Relaxed surfaces of H3Pd4 (Cmmm)

Miller indices refer to the conventional cell with roughly a = 5.7 Å, b = 8.1 Å, c = 2.9 Å. A slab's termination, or an adsorbate's site, needn't be the most stable one. Unless it was free, the lattice is the bulk crystal's, which may come from another functional.

A (110) slab (18 H and 24 Pd atoms), relaxed in r2SCAN with the first 18 atoms held:
42
Lattice="2.8765 0 0 0 9.9159 0 0 0 28.3318" pbc="T T F"
H 0 1.625 11.824
H 1.438 4.104 11.824
H 0 6.583 11.824
H 1.438 9.062 11.824
Pd 1.438 0.79 12.999
Pd 0 3.277 12.999
Pd 1.438 5.747 12.999
Pd 0 8.235 12.999
H 1.438 2.438 14.166
H 1.438 7.396 14.166
Pd 0 1.599 15.333
Pd 1.438 4.087 15.333
Pd 0 6.557 15.333
Pd 1.438 9.045 15.333
H 1.438 0.772 16.508
H 0 3.251 16.508
H 1.438 5.73 16.508
H 0 8.209 16.508
H 1.438 2.575 7.597
H 0 9.73 7.566
H 1.438 5.81 7.703
Pd 0 1.625 8.288
Pd 1.438 9.037 8.344
Pd 1.438 4.13 8.385
Pd 0 6.606 8.411
H 1.438 0.749 9.195
Pd 1.438 2.474 10.66
Pd 0 4.94 10.677
Pd 1.438 7.397 10.666
Pd 0 9.881 10.685
Pd 0 9.888 17.637
Pd 1.438 2.447 17.701
Pd 0 4.898 17.652
Pd 1.438 7.389 17.66
H 1.438 8.611 19.072
Pd 1.438 5.764 19.894
Pd 1.438 0.717 19.982
Pd 0 8.164 20.043
Pd 0 3.269 20.077
H 1.438 2.296 20.649
H 1.438 4.282 20.689
H 0 9.847 20.744

A (110) slab (9 H and 12 Pd atoms), relaxed in r2SCAN with the first 7 atoms held:
21
Lattice="2.8765 0 0 0 4.958 0 0 0 27.1651" pbc="T T F"
H 1.438 0.813 11.824
Pd 1.438 2.461 12.991
Pd 0 4.932 12.991
H 0 1.625 14.166
H 1.438 4.104 14.166
Pd 1.438 0.79 15.341
Pd 0 3.277 15.341
H 1.438 4.227 7.462
Pd 1.438 0.889 8.299
Pd 0 3.414 8.276
H 1.438 2.549 9.066
H 0 0.405 9.371
Pd 0 1.717 10.671
Pd 1.438 4.174 10.692
H 1.438 2.52 16.835
Pd 0 1.601 17.64
Pd 1.438 4.12 17.654
H 1.438 0.778 19.291
H 0 3.271 19.481
Pd 1.438 2.426 20.034
Pd 0 4.938 20.025

A (021) slab (15 H and 20 Pd atoms), relaxed in r2SCAN with the first 14 atoms held:
35
Lattice="5.7485 0 0 -2.8742 4.9593 0 0 0 24.8286" pbc="T T F"
H 0 1.668 10.659
H -1.437 4.148 10.659
H 1.437 4.148 10.659
Pd 0 0.017 11.835
Pd 2.874 0.029 11.826
Pd -1.442 2.503 11.831
Pd 1.442 2.503 11.831
H 1.437 0.857 13.002
H 4.311 0.857 13.002
H 0 3.337 13.002
Pd 0 1.685 14.178
Pd 2.874 1.697 14.17
Pd -1.442 4.171 14.174
Pd 1.442 4.171 14.174
H 1.465 2.525 6.585
H 4.284 2.525 6.585
H 2.874 4.954 6.587
Pd 0 1.686 7.249
Pd 2.874 1.666 7.277
Pd -1.418 4.173 7.263
Pd 1.418 4.173 7.263
Pd 1.444 0.864 9.521
Pd 4.305 0.864 9.521
Pd 0 3.337 9.524
Pd 2.874 3.334 9.536
H 2.874 0.021 14.928
H -1.357 2.469 15.754
H 1.357 2.469 15.754
Pd 1.417 0.837 16.57
Pd 4.331 0.837 16.57
Pd 2.874 3.311 16.582
Pd 0 3.361 16.589
H 2.874 1.535 17.316
H -1.471 4.194 17.363
H 1.471 4.194 17.363

A (100) slab (24 H and 32 Pd atoms), relaxed in r2SCAN with the first 22 atoms held:
56
Lattice="2.8765 0 0 0 16.1593 0 0 0 25.777" pbc="T T F"
Pd 1.438 0 11.447
Pd 1.438 8.08 11.447
H 1.438 2.02 11.451
Pd 1.438 4.04 11.456
H 1.438 6.06 11.451
H 1.438 10.1 11.451
Pd 1.438 12.119 11.456
H 1.438 14.139 11.451
H 0 0 12.888
Pd 0 2.027 12.888
Pd 0 6.052 12.888
H 0 8.08 12.888
Pd 0 10.107 12.888
Pd 0 14.132 12.888
Pd 1.438 0 14.33
H 1.438 2.02 14.326
Pd 1.438 4.04 14.321
H 1.438 6.06 14.326
Pd 1.438 8.08 14.33
H 1.438 10.1 14.326
Pd 1.438 12.119 14.321
H 1.438 14.139 14.326
H 1.438 2.977 7.063
H 1.438 13.183 7.063
Pd 0 1.961 7.326
Pd 0 14.198 7.326
H 0 0 7.496
Pd 1.438 4.114 8.502
Pd 1.438 12.045 8.502
Pd 1.438 0 8.638
Pd 1.438 8.08 8.725
H 1.438 6.218 8.782
H 1.438 9.942 8.782
H 0 3.835 9.6
H 0 12.324 9.6
Pd 0 6.032 9.971
Pd 0 10.127 9.971
Pd 0 2.036 10.055
Pd 0 14.124 10.055
Pd 0 6.044 15.722
Pd 0 10.115 15.722
Pd 0 2.047 15.806
Pd 0 14.112 15.806
H 0 4.245 16.177
H 0 11.915 16.177
H 1.438 1.862 16.995
H 1.438 14.297 16.995
Pd 1.438 0 17.052
Pd 1.438 8.08 17.139
Pd 1.438 3.966 17.275
Pd 1.438 12.194 17.275
H 0 8.08 18.281
Pd 0 6.118 18.451
Pd 0 10.041 18.451
H 1.438 5.103 18.714
H 1.438 11.056 18.714

A (001) slab (24 H and 32 Pd atoms), relaxed in r2SCAN with the first 22 atoms held:
56
Lattice="5.7485 0 0 0 8.0796 0 0 0 25.7859" pbc="T T F"
Pd 1.442 0 11.455
Pd 4.307 0 11.455
H 1.437 2.02 11.455
H 4.311 2.02 11.455
Pd 1.432 4.04 11.455
Pd 4.316 4.04 11.455
H 1.437 6.06 11.455
H 4.311 6.06 11.455
H 0 0 12.893
Pd 0 2.027 12.893
Pd 2.874 2.013 12.893
H 2.874 4.04 12.893
Pd 0 6.052 12.893
Pd 2.874 6.067 12.893
Pd 1.442 0 14.331
Pd 4.307 0 14.331
H 1.437 2.02 14.331
H 4.311 2.02 14.331
Pd 1.432 4.04 14.331
Pd 4.316 4.04 14.331
H 1.437 6.06 14.331
H 4.311 6.06 14.331
H 1.441 5.048 7.116
H 4.307 5.048 7.116
Pd 0 6.078 7.364
Pd 2.874 6.081 7.373
H 0 7.88 7.483
Pd 1.437 0.065 8.571
Pd 4.312 0.065 8.571
Pd 1.41 3.951 8.563
Pd 4.339 3.951 8.563
H 1.455 2.047 8.792
H 4.294 2.047 8.792
H 2.874 4.335 9.533
H 0 7.824 9.748
Pd 0 2.035 10.004
Pd 2.874 2.006 9.985
Pd 0 6.039 10.049
Pd 2.874 6.073 10.061
Pd 0 2.034 15.725
Pd 2.874 1.999 15.737
Pd 0 6.046 15.801
Pd 2.874 6.075 15.782
H 2.874 3.784 16.038
H 0 0.295 16.253
H 1.419 6.087 16.994
H 4.329 6.087 16.994
Pd 1.437 4.105 17.215
Pd 4.311 4.105 17.215
Pd 1.464 7.991 17.223
Pd 4.284 7.991 17.223
H 2.874 3.84 18.303
Pd 0 2.041 18.412
Pd 2.874 2.038 18.422
H 1.433 1.008 18.67
H 4.316 1.008 18.67

A (110) slab (27 H and 36 Pd atoms), relaxed in r2SCAN with the first 21 atoms held:
63
Lattice="4.958 0 0 0 8.6294 0 0 0 27.1651" pbc="T T F"
H 0.813 1.438 11.824
H 0.813 4.315 11.824
H 0.813 7.191 11.824
Pd 4.932 0 12.991
Pd 2.461 1.438 12.991
Pd 4.932 2.876 12.991
Pd 2.461 4.315 12.991
Pd 4.932 5.753 12.991
Pd 2.461 7.191 12.991
H 1.625 0 14.166
H 4.104 1.438 14.166
H 1.625 2.876 14.166
H 4.104 4.315 14.166
H 1.625 5.753 14.166
H 4.104 7.191 14.166
Pd 3.277 0 15.341
Pd 0.79 1.438 15.341
Pd 3.277 2.876 15.341
Pd 0.79 4.315 15.341
Pd 3.277 5.753 15.341
Pd 0.79 7.191 15.341
H 4.194 1.438 7.459
H 4.194 4.315 7.459
H 4.194 7.191 7.459
Pd 3.375 0 8.267
Pd 0.852 1.438 8.301
Pd 3.375 2.876 8.267
Pd 0.852 4.315 8.301
Pd 3.375 5.753 8.267
Pd 0.852 7.191 8.301
H 2.512 1.438 9.051
H 2.512 4.315 9.051
H 2.512 7.191 9.051
H 0.369 0 9.4
H 0.369 2.876 9.4
H 0.369 5.753 9.4
Pd 1.703 0 10.67
Pd 4.161 1.438 10.689
Pd 1.703 2.876 10.67
Pd 4.161 4.315 10.689
Pd 1.703 5.753 10.67
Pd 4.161 7.191 10.689
H 2.501 1.438 16.899
H 2.501 4.315 16.899
H 2.501 7.191 16.899
Pd 1.592 0 17.643
Pd 1.592 2.876 17.643
Pd 1.592 5.753 17.643
Pd 4.129 1.438 17.654
Pd 4.129 4.315 17.654
Pd 4.129 7.191 17.654
Pd 4.923 0 19.921
Pd 2.443 1.438 19.922
Pd 4.923 2.876 19.921
Pd 2.443 4.315 19.922
Pd 4.923 5.753 19.921
Pd 2.443 7.191 19.922
H 3.26 0 20.611
H 0.79 1.438 20.617
H 3.26 2.876 20.611
H 0.79 4.315 20.617
H 3.26 5.753 20.611
H 0.79 7.191 20.617
